Relaxed structures from a DFT study of CO adsorbed on bare C54-TiSi2(001)

They can include metastable forms and reference structures, such as a clean host or a free molecule. Learned potentials proposed many of the starting structures, and made any amorphous part.

A slab (1 C, 1 O, 64 Si and 32 Ti atoms), relaxed in r2SCAN+rVV10 with the first 48 atoms held:
98
Lattice="12.5473 0 0 -1.763 12.492 0 0 0 23" pbc="T T F"
Si 4.962 0.254 5
Ti 2.242 0.781 5
Si 12.07 1.307 5
Si 9.447 1.816 5
Ti 6.727 2.342 5
Si 4.008 2.869 5
Si 1.384 3.377 5
Ti 11.212 3.904 5
Si 8.493 4.43 5
Si 5.869 4.939 5
Ti 3.15 5.465 5
Si 0.43 5.992 5
Si 10.354 6.5 5
Ti 7.635 7.027 5
Si 4.915 7.553 5
Si 2.292 8.062 5
Ti -0.428 8.588 5
Si 9.4 9.115 5
Si 6.776 9.623 5
Ti 4.057 10.15 5
Si 1.337 10.676 5
Si -1.286 11.184 5
Ti 8.542 11.711 5
Si 5.822 12.238 5
Ti 0 0 7.127
Si 9.828 0.527 7.127
Si 7.204 1.035 7.127
Ti 4.485 1.562 7.127
Si 1.765 2.088 7.127
Si 11.689 2.596 7.127
Ti 8.97 3.123 7.127
Si 6.25 3.65 7.127
Si 3.627 4.158 7.127
Ti 0.907 4.684 7.127
Si 10.735 5.211 7.127
Si 8.112 5.719 7.127
Ti 5.392 6.246 7.127
Si 2.673 6.773 7.127
Si 0.049 7.281 7.127
Ti 9.877 7.808 7.127
Si 7.157 8.334 7.127
Si 4.534 8.842 7.127
Ti 1.815 9.369 7.127
Si -0.905 9.896 7.127
Si 9.019 10.404 7.127
Ti 6.299 10.931 7.127
Si 3.58 11.457 7.127
Si 0.956 11.965 7.127
Ti 10.765 1.561 9.239
Ti 0.034 10.928 9.238
Si 3.573 0.473 9.253
Si 0.944 0.982 9.293
Si 8.053 2.136 9.279
Si 5.386 2.595 9.259
Ti 2.698 3.111 9.346
Si -0.007 3.627 9.261
Si 9.895 4.128 9.345
Ti 7.136 4.681 9.315
Si 4.426 5.273 9.272
Si 1.804 5.755 9.26
Ti -0.872 6.257 9.333
Si 8.962 6.747 9.31
Si 6.348 7.249 9.284
Ti 3.601 7.802 9.253
Si 0.866 8.38 9.291
Si 10.792 8.886 9.257
Ti 8.09 9.38 9.297
Si 5.381 9.872 9.257
Si 2.764 10.352 9.288
Si 9.847 11.5 9.291
Si 7.225 11.982 9.258
Ti 4.515 12.488 9.33
Ti 4.792 3.909 11.323
Si 11.191 0.345 11.422
Ti 8.463 0.806 11.368
Si 5.73 1.472 11.418
Si 3.217 1.566 11.384
Ti 0.521 2.299 11.385
Si 2.15 4.639 11.382
Si -0.36 4.725 11.384
Ti 1.276 7.064 11.391
Si 11.127 7.781 11.374
Si 8.561 7.962 11.387
Ti 5.918 8.574 11.39
Si 0.436 9.72 11.443
Ti 10.269 10.203 11.408
Si 7.588 10.825 11.373
Si 5.063 11.023 11.368
Ti 2.343 11.645 11.393
Si -0.391 12.124 11.448
Si 10.292 2.734 11.457
Si 7.542 3.305 11.529
Si 6.603 5.985 11.536
Si 4.057 6.602 11.476
Si 3.185 8.987 11.454
Ti 9.537 5.491 11.553
C 7.72 4.865 12.601
O 8.757 5.227 13.331

A slab (1 C, 1 O, 64 Si and 32 Ti atoms), relaxed in r2SCAN+rVV10 with the first 48 atoms held:
98
Lattice="12.5473 0 0 -1.763 12.492 0 0 0 23" pbc="T T F"
Si 4.962 0.254 5
Ti 2.242 0.781 5
Si 12.07 1.307 5
Si 9.447 1.816 5
Ti 6.727 2.342 5
Si 4.008 2.869 5
Si 1.384 3.377 5
Ti 11.212 3.904 5
Si 8.493 4.43 5
Si 5.869 4.939 5
Ti 3.15 5.465 5
Si 0.43 5.992 5
Si 10.354 6.5 5
Ti 7.635 7.027 5
Si 4.915 7.553 5
Si 2.292 8.062 5
Ti -0.428 8.588 5
Si 9.4 9.115 5
Si 6.776 9.623 5
Ti 4.057 10.15 5
Si 1.337 10.676 5
Si -1.286 11.184 5
Ti 8.542 11.711 5
Si 5.822 12.238 5
Ti 0 0 7.127
Si 9.828 0.527 7.127
Si 7.204 1.035 7.127
Ti 4.485 1.562 7.127
Si 1.765 2.088 7.127
Si 11.689 2.596 7.127
Ti 8.97 3.123 7.127
Si 6.25 3.65 7.127
Si 3.627 4.158 7.127
Ti 0.907 4.684 7.127
Si 10.735 5.211 7.127
Si 8.112 5.719 7.127
Ti 5.392 6.246 7.127
Si 2.673 6.773 7.127
Si 0.049 7.281 7.127
Ti 9.877 7.808 7.127
Si 7.157 8.334 7.127
Si 4.534 8.842 7.127
Ti 1.815 9.369 7.127
Si -0.905 9.896 7.127
Si 9.019 10.404 7.127
Ti 6.299 10.931 7.127
Si 3.58 11.457 7.127
Si 0.956 11.965 7.127
Ti 6.292 0.011 9.246
Si 8.07 2.06 9.246
Ti -0.883 6.247 9.245
Ti 8.082 9.369 9.24
Si 3.553 0.55 9.297
Si 0.955 1.05 9.298
Ti 10.755 1.56 9.338
Si 5.448 2.553 9.288
Ti 2.702 3.113 9.268
Si -0.026 3.677 9.311
Si 9.887 4.177 9.261
Ti 7.185 4.696 9.343
Si 4.489 5.189 9.26
Si 1.852 5.672 9.296
Si 8.931 6.824 9.283
Si 6.29 7.327 9.258
Ti 3.59 7.821 9.336
Si 0.901 8.321 9.259
Si 10.807 8.797 9.278
Si 5.337 9.953 9.295
Si 2.715 10.457 9.281
Ti -0.01 10.925 9.314
Si 9.847 11.432 9.261
Si 7.232 11.921 9.293
Ti 8.582 0.762 11.393
Si 5.837 1.269 11.443
Ti 0.452 2.402 11.44
Si 10.292 3.079 11.387
Si 7.75 3.182 11.363
Ti 5.076 3.905 11.391
Si 2.266 4.417 11.442
Ti 9.334 5.506 11.384
Si 6.654 6.234 11.39
Si 4.118 6.315 11.376
Ti 1.412 7.003 11.39
Si 11.204 7.451 11.438
Si 8.471 8.148 11.444
Ti 5.749 8.649 11.399
Si 3.032 9.293 11.383
Si 0.503 9.441 11.364
Ti 10.349 10.077 11.375
Si 4.97 11.312 11.442
Si -0.767 12.32 11.362
Si 9.353 12.484 11.439
Si 3.303 2.03 11.455
Si -0.473 5.053 11.464
Si 7.638 10.526 11.472
Ti 2.174 11.796 11.596
C 2.382 0.655 12.332
O 1.305 12.362 13.223

A slab (1 C, 1 O, 64 Si and 32 Ti atoms), relaxed in r2SCAN+rVV10 with the first 48 atoms held:
98
Lattice="12.5473 0 0 -1.763 12.492 0 0 0 23" pbc="T T F"
Si 4.962 0.254 5
Ti 2.242 0.781 5
Si 12.07 1.307 5
Si 9.447 1.816 5
Ti 6.727 2.342 5
Si 4.008 2.869 5
Si 1.384 3.377 5
Ti 11.212 3.904 5
Si 8.493 4.43 5
Si 5.869 4.939 5
Ti 3.15 5.465 5
Si 0.43 5.992 5
Si 10.354 6.5 5
Ti 7.635 7.027 5
Si 4.915 7.553 5
Si 2.292 8.062 5
Ti -0.428 8.588 5
Si 9.4 9.115 5
Si 6.776 9.623 5
Ti 4.057 10.15 5
Si 1.337 10.676 5
Si -1.286 11.184 5
Ti 8.542 11.711 5
Si 5.822 12.238 5
Ti 0 0 7.127
Si 9.828 0.527 7.127
Si 7.204 1.035 7.127
Ti 4.485 1.562 7.127
Si 1.765 2.088 7.127
Si 11.689 2.596 7.127
Ti 8.97 3.123 7.127
Si 6.25 3.65 7.127
Si 3.627 4.158 7.127
Ti 0.907 4.684 7.127
Si 10.735 5.211 7.127
Si 8.112 5.719 7.127
Ti 5.392 6.246 7.127
Si 2.673 6.773 7.127
Si 0.049 7.281 7.127
Ti 9.877 7.808 7.127
Si 7.157 8.334 7.127
Si 4.534 8.842 7.127
Ti 1.815 9.369 7.127
Si -0.905 9.896 7.127
Si 9.019 10.404 7.127
Ti 6.299 10.931 7.127
Si 3.58 11.457 7.127
Si 0.956 11.965 7.127
Ti 8.089 9.372 9.24
Ti 4.512 12.484 9.227
Si 3.538 0.571 9.29
Si 0.91 1.081 9.262
Ti 10.762 1.557 9.329
Si 8.053 2.054 9.269
Si 5.454 2.525 9.336
Ti 2.71 3.111 9.255
Si -0.031 3.699 9.295
Si 9.88 4.156 9.274
Si 4.482 5.206 9.28
Si 1.848 5.666 9.3
Ti 11.643 6.25 9.251
Si 8.912 6.844 9.309
Si 6.291 7.325 9.258
Ti 3.597 7.816 9.315
Si 0.902 8.291 9.261
Si 10.821 8.799 9.298
Si 5.345 9.943 9.261
Si 2.714 10.432 9.257
Ti 0.025 10.932 9.348
Si 9.879 11.429 9.263
Si 7.25 11.92 9.268
Ti 7.179 4.676 9.427
Si 11.298 0.08 11.382
Ti 8.578 0.678 11.38
Ti 0.436 2.424 11.401
Si 10.268 2.995 11.416
Ti 5.115 3.945 11.43
Ti 9.329 5.458 11.375
Si 4.099 6.386 11.399
Ti 1.414 6.957 11.408
Ti 5.733 8.7 11.379
Si 3.053 9.284 11.368
Si 0.532 9.391 11.383
Ti 10.418 10.131 11.394
Si 7.629 10.579 11.435
Si 4.944 11.252 11.415
Ti 2.176 11.725 11.388
Si -0.488 12.475 11.389
Si 5.869 1.078 11.482
Si 3.28 1.9 11.456
Si 2.376 4.338 11.45
Si -0.5 5.053 11.452
Si 6.715 6.481 11.479
Si 11.203 7.454 11.481
Si 8.541 8.233 11.484
Si 7.747 2.981 11.556
C 7.28 4.825 11.817
O 6.704 3.797 12.749

A slab (1 C, 1 O, 64 Si and 32 Ti atoms), relaxed in rev-vdW-DF2 with the first 48 atoms held:
98
Lattice="12.6175 0 0 -1.7729 12.5619 0 0 0 23.1288" pbc="T T F"
Si 4.99 0.255 5.028
Ti 2.255 0.785 5.028
Si 12.138 1.314 5.028
Si 9.5 1.826 5.028
Ti 6.765 2.355 5.028
Si 4.03 2.885 5.028
Si 1.392 3.396 5.028
Ti 11.275 3.926 5.028
Si 8.541 4.455 5.028
Si 5.902 4.967 5.028
Ti 3.168 5.496 5.028
Si 0.432 6.026 5.028
Si 10.412 6.536 5.028
Ti 7.678 7.066 5.028
Si 4.942 7.595 5.028
Si 2.305 8.107 5.028
Ti -0.43 8.636 5.028
Si 9.453 9.166 5.028
Si 6.814 9.677 5.028
Ti 4.08 10.207 5.028
Si 1.344 10.736 5.028
Si -1.293 11.247 5.028
Ti 8.59 11.777 5.028
Si 5.855 12.306 5.028
Ti 0 0 7.167
Si 9.883 0.53 7.167
Si 7.244 1.041 7.167
Ti 4.51 1.571 7.167
Si 1.775 2.1 7.167
Si 11.755 2.611 7.167
Ti 9.02 3.141 7.167
Si 6.285 3.67 7.167
Si 3.647 4.181 7.167
Ti 0.912 4.71 7.167
Si 10.795 5.24 7.167
Si 8.157 5.751 7.167
Ti 5.422 6.281 7.167
Si 2.688 6.811 7.167
Si 0.049 7.322 7.167
Ti 9.932 7.852 7.167
Si 7.197 8.381 7.167
Si 4.559 8.892 7.167
Ti 1.825 9.421 7.167
Si -0.91 9.951 7.167
Si 9.069 10.462 7.167
Ti 6.334 10.992 7.167
Si 3.6 11.521 7.167
Si 0.961 12.032 7.167
Ti 6.313 0.002 9.292
Si 3.594 0.578 9.327
Si 0.902 1.037 9.31
Si 8.103 2.083 9.312
Si -0.052 3.729 9.321
Si 9.92 4.21 9.313
Si 1.867 5.719 9.33
Ti -0.885 6.275 9.307
Si 8.987 6.854 9.337
Si 6.336 7.357 9.31
Ti 3.624 7.864 9.344
Si 0.906 8.364 9.31
Si 10.878 8.845 9.335
Ti 8.14 9.419 9.292
Si 5.399 9.992 9.34
Si 2.748 10.474 9.311
Si 9.931 11.474 9.306
Si 7.276 11.985 9.34
Ti 10.82 1.559 9.39
Si 5.433 2.585 9.396
Ti 2.666 3.137 9.367
Ti 7.233 4.723 9.376
Si 4.505 5.219 9.363
Ti 0.029 10.988 9.377
Si 11.334 0.024 11.449
Ti 8.622 0.748 11.437
Ti 0.312 2.353 11.379
Si 10.272 3.076 11.448
Si 7.739 3.198 11.45
Ti 9.395 5.527 11.442
Si 6.678 6.235 11.441
Ti 1.428 7.05 11.438
Si 3.122 9.301 11.444
Si 0.574 9.53 11.441
Ti 10.454 10.146 11.446
Ti 2.234 11.804 11.422
Si 5.824 1.198 11.517
Si -0.431 5.046 11.535
Si 4.084 6.446 11.453
Si 11.289 7.485 11.51
Si 8.559 8.184 11.5
Ti 5.82 8.682 11.457
Si 7.695 10.635 11.51
Si 4.98 11.334 11.485
Si -0.515 12.453 11.479
Si 3.067 1.757 11.599
Ti 5.088 3.96 11.606
Si 2.123 4.445 11.606
C 3.262 3.329 12.667
O 4.302 3.695 13.395

A slab (1 C, 1 O, 64 Si and 32 Ti atoms), relaxed in vdW-DF2 with the first 48 atoms held:
98
Lattice="12.8861 0 0 -1.8106 12.8293 0 0 0 23.621" pbc="T T F"
Si 5.096 0.261 5.135
Ti 2.303 0.802 5.135
Si 12.396 1.342 5.135
Si 9.702 1.865 5.135
Ti 6.909 2.405 5.135
Si 4.116 2.946 5.135
Si 1.421 3.468 5.135
Ti 11.515 4.009 5.135
Si 8.722 4.55 5.135
Si 6.028 5.072 5.135
Ti 3.235 5.613 5.135
Si 0.442 6.154 5.135
Si 10.634 6.676 5.135
Ti 7.841 7.217 5.135
Si 5.048 7.757 5.135
Si 2.354 8.28 5.135
Ti -0.44 8.82 5.135
Si 9.654 9.361 5.135
Si 6.959 9.883 5.135
Ti 4.166 10.424 5.135
Si 1.373 10.964 5.135
Si -1.321 11.486 5.135
Ti 8.773 12.027 5.135
Si 5.979 12.568 5.135
Ti 0 0 7.319
Si 10.093 0.541 7.319
Si 7.399 1.063 7.319
Ti 4.606 1.604 7.319
Si 1.813 2.144 7.319
Si 12.005 2.666 7.319
Ti 9.212 3.207 7.319
Si 6.419 3.749 7.319
Si 3.725 4.27 7.319
Ti 0.931 4.811 7.319
Si 11.025 5.352 7.319
Si 8.331 5.873 7.319
Ti 5.538 6.415 7.319
Si 2.745 6.956 7.319
Si 0.05 7.478 7.319
Ti 10.144 8.019 7.319
Si 7.35 8.559 7.319
Si 4.656 9.081 7.319
Ti 1.864 9.622 7.319
Si -0.929 10.163 7.319
Si 9.262 10.685 7.319
Ti 6.469 11.226 7.319
Si 3.677 11.766 7.319
Si 0.982 12.288 7.319
Si 8.415 2.072 9.442
Si 0.953 0.981 9.476
Si 5.404 2.742 9.481
Si -0.066 3.81 9.47
Ti 7.398 4.803 9.521
Si 4.565 5.423 9.542
Si 1.912 5.79 9.486
Si 9.229 6.962 9.502
Si 6.516 7.449 9.511
Si 1.029 8.456 9.451
Si 10.99 9.106 9.461
Ti 8.306 9.621 9.529
Si 5.453 10.205 9.538
Si 10.124 11.786 9.475
Si 7.43 12.213 9.502
Ti 6.449 0.03 9.597
Si 3.724 0.603 9.559
Ti 11.056 1.616 9.559
Ti 2.712 3.18 9.552
Si 10.123 4.268 9.565
Ti -0.904 6.434 9.616
Ti 3.668 8.056 9.567
Si 2.841 10.648 9.563
Ti 0.08 11.192 9.568
Si 7.012 2.561 11.286
Si -0.372 8.905 11.415
Ti 0.349 2.337 11.491
Si 11.678 0.109 11.65
Ti 8.849 0.739 11.635
Ti 9.627 5.712 11.638
Ti 1.473 7.006 11.646
Ti 6.035 8.808 11.604
Ti 10.507 10.43 11.597
Ti 5.089 4.138 11.736
Si -0.445 4.774 11.738
Si 6.819 6.255 11.651
Si 4.305 6.662 11.688
Si 2.159 9.514 11.743
Ti 2.395 12.106 11.654
Si -0.537 12.635 11.694
Si 10.225 3.148 11.757
Si 7.765 11.052 11.765
Si 5.232 11.3 11.797
Si 2.97 1.649 11.853
Si 2.138 4.403 11.898
Si 8.552 8.859 12.171
Si 6.295 0.563 12.528
Si 11.782 6.874 12.559
C 3.344 3.249 12.845
O 4.424 3.582 13.541

A slab (1 C, 1 O, 64 Si and 32 Ti atoms), relaxed in optB88-vdW with the first 48 atoms held:
98
Lattice="12.6778 0 0 -1.7814 12.6219 0 0 0 23.2392" pbc="T T F"
Si 5.014 0.257 5.052
Ti 2.265 0.789 5.052
Si 12.195 1.321 5.052
Si 9.545 1.835 5.052
Ti 6.797 2.366 5.052
Si 4.05 2.899 5.052
Si 1.398 3.412 5.052
Ti 11.329 3.945 5.052
Si 8.581 4.476 5.052
Si 5.93 4.99 5.052
Ti 3.183 5.522 5.052
Si 0.434 6.054 5.052
Si 10.462 6.568 5.052
Ti 7.714 7.1 5.052
Si 4.966 7.632 5.052
Si 2.316 8.146 5.052
Ti -0.433 8.677 5.052
Si 9.498 9.21 5.052
Si 6.847 9.723 5.052
Ti 4.099 10.256 5.052
Si 1.351 10.787 5.052
Si -1.299 11.3 5.052
Ti 8.631 11.833 5.052
Si 5.883 12.365 5.052
Ti 0 0 7.201
Si 9.93 0.532 7.201
Si 7.279 1.046 7.201
Ti 4.532 1.578 7.201
Si 1.783 2.11 7.201
Si 11.811 2.623 7.201
Ti 9.063 3.156 7.201
Si 6.315 3.688 7.201
Si 3.665 4.201 7.201
Ti 0.916 4.733 7.201
Si 10.847 5.265 7.201
Si 8.196 5.779 7.201
Ti 5.448 6.311 7.201
Si 2.701 6.843 7.201
Si 0.049 7.357 7.201
Ti 9.98 7.889 7.201
Si 7.231 8.421 7.201
Si 4.581 8.934 7.201
Ti 1.834 9.466 7.201
Si -0.914 9.999 7.201
Si 9.113 10.512 7.201
Ti 6.364 11.045 7.201
Si 3.617 11.576 7.201
Si 0.966 12.089 7.201
Ti 6.342 0.003 9.323
Si 0.896 1.043 9.348
Ti -0.887 6.303 9.343
Ti 8.18 9.463 9.325
Si 9.982 11.524 9.346
Si 3.609 0.591 9.364
Ti 10.868 1.564 9.44
Si 8.143 2.094 9.354
Si 5.459 2.59 9.444
Ti 2.675 3.153 9.41
Si -0.057 3.755 9.355
Si 9.964 4.234 9.355
Ti 7.27 4.747 9.419
Si 4.53 5.242 9.402
Si 1.881 5.738 9.369
Si 9.03 6.895 9.381
Si 6.365 7.393 9.35
Ti 3.642 7.904 9.394
Si 0.915 8.403 9.351
Si 10.933 8.875 9.377
Si 5.424 10.051 9.383
Si 2.757 10.528 9.35
Ti 0.028 11.042 9.431
Si 7.31 12.032 9.382
Ti 0.288 2.372 11.404
Ti 8.671 0.746 11.468
Si 10.3 3.112 11.502
Si 7.777 3.196 11.504
Ti 9.434 5.563 11.478
Si 6.707 6.282 11.491
Si 4.123 6.455 11.495
Ti 1.463 7.08 11.471
Ti 5.837 8.73 11.487
Si 3.132 9.383 11.495
Si 0.592 9.549 11.492
Ti 10.52 10.182 11.476
Si 4.992 11.416 11.544
Ti 2.23 11.873 11.452
Si -0.546 12.54 11.531
Si 9.601 12.609 11.504
Si 5.856 1.179 11.574
Ti 5.133 3.985 11.643
Si -0.426 5.094 11.603
Si 11.377 7.469 11.59
Si 8.585 8.257 11.568
Si 7.747 10.647 11.58
Si 3.046 1.756 11.661
Si 2.103 4.452 11.672
C 3.277 3.341 12.694
O 4.325 3.703 13.417

A slab (1 C, 1 O, 64 Si and 32 Ti atoms), relaxed in RPBE with the first 48 atoms held:
98
Lattice="12.7079 0 0 -1.7856 12.6519 0 0 0 23.2944" pbc="T T F"
Si 5.026 0.257 5.064
Ti 2.271 0.791 5.064
Si 12.225 1.324 5.064
Si 9.568 1.839 5.064
Ti 6.813 2.372 5.064
Si 4.059 2.906 5.064
Si 1.402 3.42 5.064
Ti 11.355 3.954 5.064
Si 8.602 4.487 5.064
Si 5.944 5.002 5.064
Ti 3.19 5.535 5.064
Si 0.435 6.069 5.064
Si 10.486 6.583 5.064
Ti 7.733 7.117 5.064
Si 4.978 7.65 5.064
Si 2.321 8.165 5.064
Ti -0.433 8.698 5.064
Si 9.52 9.232 5.064
Si 6.863 9.746 5.064
Ti 4.109 10.28 5.064
Si 1.354 10.813 5.064
Si -1.302 11.327 5.064
Ti 8.651 11.861 5.064
Si 5.896 12.395 5.064
Ti 0 0 7.218
Si 9.954 0.534 7.218
Si 7.296 1.048 7.218
Ti 4.542 1.582 7.218
Si 1.788 2.115 7.218
Si 11.839 2.629 7.218
Ti 9.085 3.163 7.218
Si 6.33 3.697 7.218
Si 3.673 4.211 7.218
Ti 0.919 4.744 7.218
Si 10.872 5.278 7.218
Si 8.216 5.792 7.218
Ti 5.461 6.326 7.218
Si 2.707 6.86 7.218
Si 0.05 7.374 7.218
Ti 10.003 7.908 7.218
Si 7.249 8.441 7.218
Si 4.592 8.955 7.218
Ti 1.838 9.489 7.218
Si -0.917 10.023 7.218
Si 9.134 10.537 7.218
Ti 6.38 11.071 7.218
Si 3.626 11.604 7.218
Si 0.968 12.118 7.218
Ti 6.357 0.002 9.355
Si 3.615 0.583 9.396
Si 0.912 1.047 9.376
Si 8.16 2.094 9.378
Ti 2.686 3.158 9.431
Si -0.056 3.755 9.391
Si 9.994 4.241 9.379
Ti 7.284 4.755 9.445
Si 4.539 5.251 9.429
Si 1.884 5.76 9.399
Ti -0.892 6.32 9.37
Si 9.046 6.904 9.408
Si 6.385 7.412 9.375
Ti 3.65 7.919 9.412
Si 0.91 8.421 9.376
Si 10.96 8.907 9.407
Ti 8.198 9.486 9.355
Si 5.432 10.065 9.41
Si 2.77 10.551 9.377
Ti 0.03 11.066 9.445
Si 9.999 11.555 9.372
Si 7.334 12.069 9.411
Ti 10.898 1.57 9.457
Si 5.478 2.605 9.466
Si 11.423 0.02 11.524
Ti 8.681 0.75 11.524
Ti 0.322 2.373 11.466
Si 10.351 3.107 11.523
Si 7.8 3.212 11.524
Ti 9.466 5.567 11.528
Si 6.726 6.289 11.516
Si 4.12 6.481 11.524
Ti 1.44 7.098 11.522
Ti 5.863 8.744 11.542
Si 3.143 9.38 11.519
Si 0.579 9.583 11.516
Ti 10.526 10.22 11.532
Ti 2.251 11.89 11.505
Si 5.866 1.21 11.587
Si -0.421 5.078 11.603
Si 11.365 7.542 11.586
Si 8.624 8.245 11.578
Si 7.746 10.713 11.585
Si 5.018 11.412 11.561
Si -0.512 12.558 11.55
Si 3.11 1.784 11.676
Ti 5.112 3.982 11.705
Si 2.166 4.476 11.681
C 3.289 3.353 12.783
O 4.321 3.716 13.528

The free adsorbate (1 C and 1 O atoms), relaxed in optB88-vdW:
2
pbc="F F F"
C 0.566 0.014 0.01
O -0.566 -0.014 -0.01

A slab (64 Si and 32 Ti atoms), relaxed in vdW-DF2 with the first 48 atoms held:
96
Lattice="12.8861 0 0 -1.8106 12.8293 0 0 0 23.621" pbc="T T F"
Si 5.096 0.261 5.135
Ti 2.303 0.802 5.135
Si 12.396 1.342 5.135
Si 9.702 1.865 5.135
Ti 6.909 2.405 5.135
Si 4.116 2.946 5.135
Si 1.421 3.468 5.135
Ti 11.515 4.009 5.135
Si 8.722 4.55 5.135
Si 6.028 5.072 5.135
Ti 3.235 5.613 5.135
Si 0.442 6.154 5.135
Si 10.634 6.676 5.135
Ti 7.841 7.217 5.135
Si 5.048 7.757 5.135
Si 2.354 8.28 5.135
Ti -0.44 8.82 5.135
Si 9.654 9.361 5.135
Si 6.959 9.883 5.135
Ti 4.166 10.424 5.135
Si 1.373 10.964 5.135
Si -1.321 11.486 5.135
Ti 8.773 12.027 5.135
Si 5.979 12.568 5.135
Ti 0 0 7.319
Si 10.093 0.541 7.319
Si 7.399 1.063 7.319
Ti 4.606 1.604 7.319
Si 1.813 2.144 7.319
Si 12.005 2.666 7.319
Ti 9.212 3.207 7.319
Si 6.419 3.749 7.319
Si 3.725 4.27 7.319
Ti 0.931 4.811 7.319
Si 11.025 5.352 7.319
Si 8.331 5.873 7.319
Ti 5.538 6.415 7.319
Si 2.745 6.956 7.319
Si 0.05 7.478 7.319
Ti 10.144 8.019 7.319
Si 7.35 8.559 7.319
Si 4.656 9.081 7.319
Ti 1.864 9.622 7.319
Si -0.929 10.163 7.319
Si 9.262 10.685 7.319
Ti 6.469 11.226 7.319
Si 3.677 11.766 7.319
Si 0.982 12.288 7.319
Si 1.882 5.836 9.418
Si 0.971 0.985 9.491
Si 8.35 2.113 9.486
Si 5.416 2.72 9.474
Si -0.01 3.774 9.478
Ti 7.372 4.79 9.52
Si 4.551 5.449 9.501
Si 9.249 6.961 9.485
Si 6.543 7.427 9.521
Si 1.055 8.419 9.452
Si 11.007 9.093 9.464
Ti 8.323 9.62 9.54
Si 10.139 11.795 9.476
Si 7.429 12.219 9.506
Ti 6.437 0.028 9.62
Si 3.671 0.608 9.564
Ti 11.028 1.622 9.558
Ti 2.746 3.197 9.553
Si 10.113 4.272 9.579
Ti -0.903 6.435 9.595
Ti 3.692 8.067 9.561
Si 5.464 10.204 9.553
Si 2.846 10.645 9.57
Ti 0.077 11.187 9.554
Si 6.905 2.577 11.385
Si -0.35 8.799 11.413
Si 11.658 0.098 11.646
Ti 8.836 0.764 11.63
Ti 0.334 2.319 11.553
Ti 4.837 4.126 11.588
Ti 9.661 5.776 11.641
Ti 1.636 6.901 11.634
Ti 6.143 8.805 11.618
Ti 10.586 10.434 11.581
Si -0.534 4.727 11.653
Si 6.851 6.187 11.668
Si 4.453 6.735 11.738
Si 2.159 9.459 11.745
Ti 2.364 12.09 11.668
Si -0.506 12.651 11.654
Si 10.232 3.198 11.791
Si 7.857 11.104 11.774
Si 5.296 11.259 11.818
Si 3.074 1.674 11.878
Si 2.309 3.847 12.219
Si 8.631 8.924 12.226
Si 6.31 0.488 12.528
Si -0.948 6.808 12.638
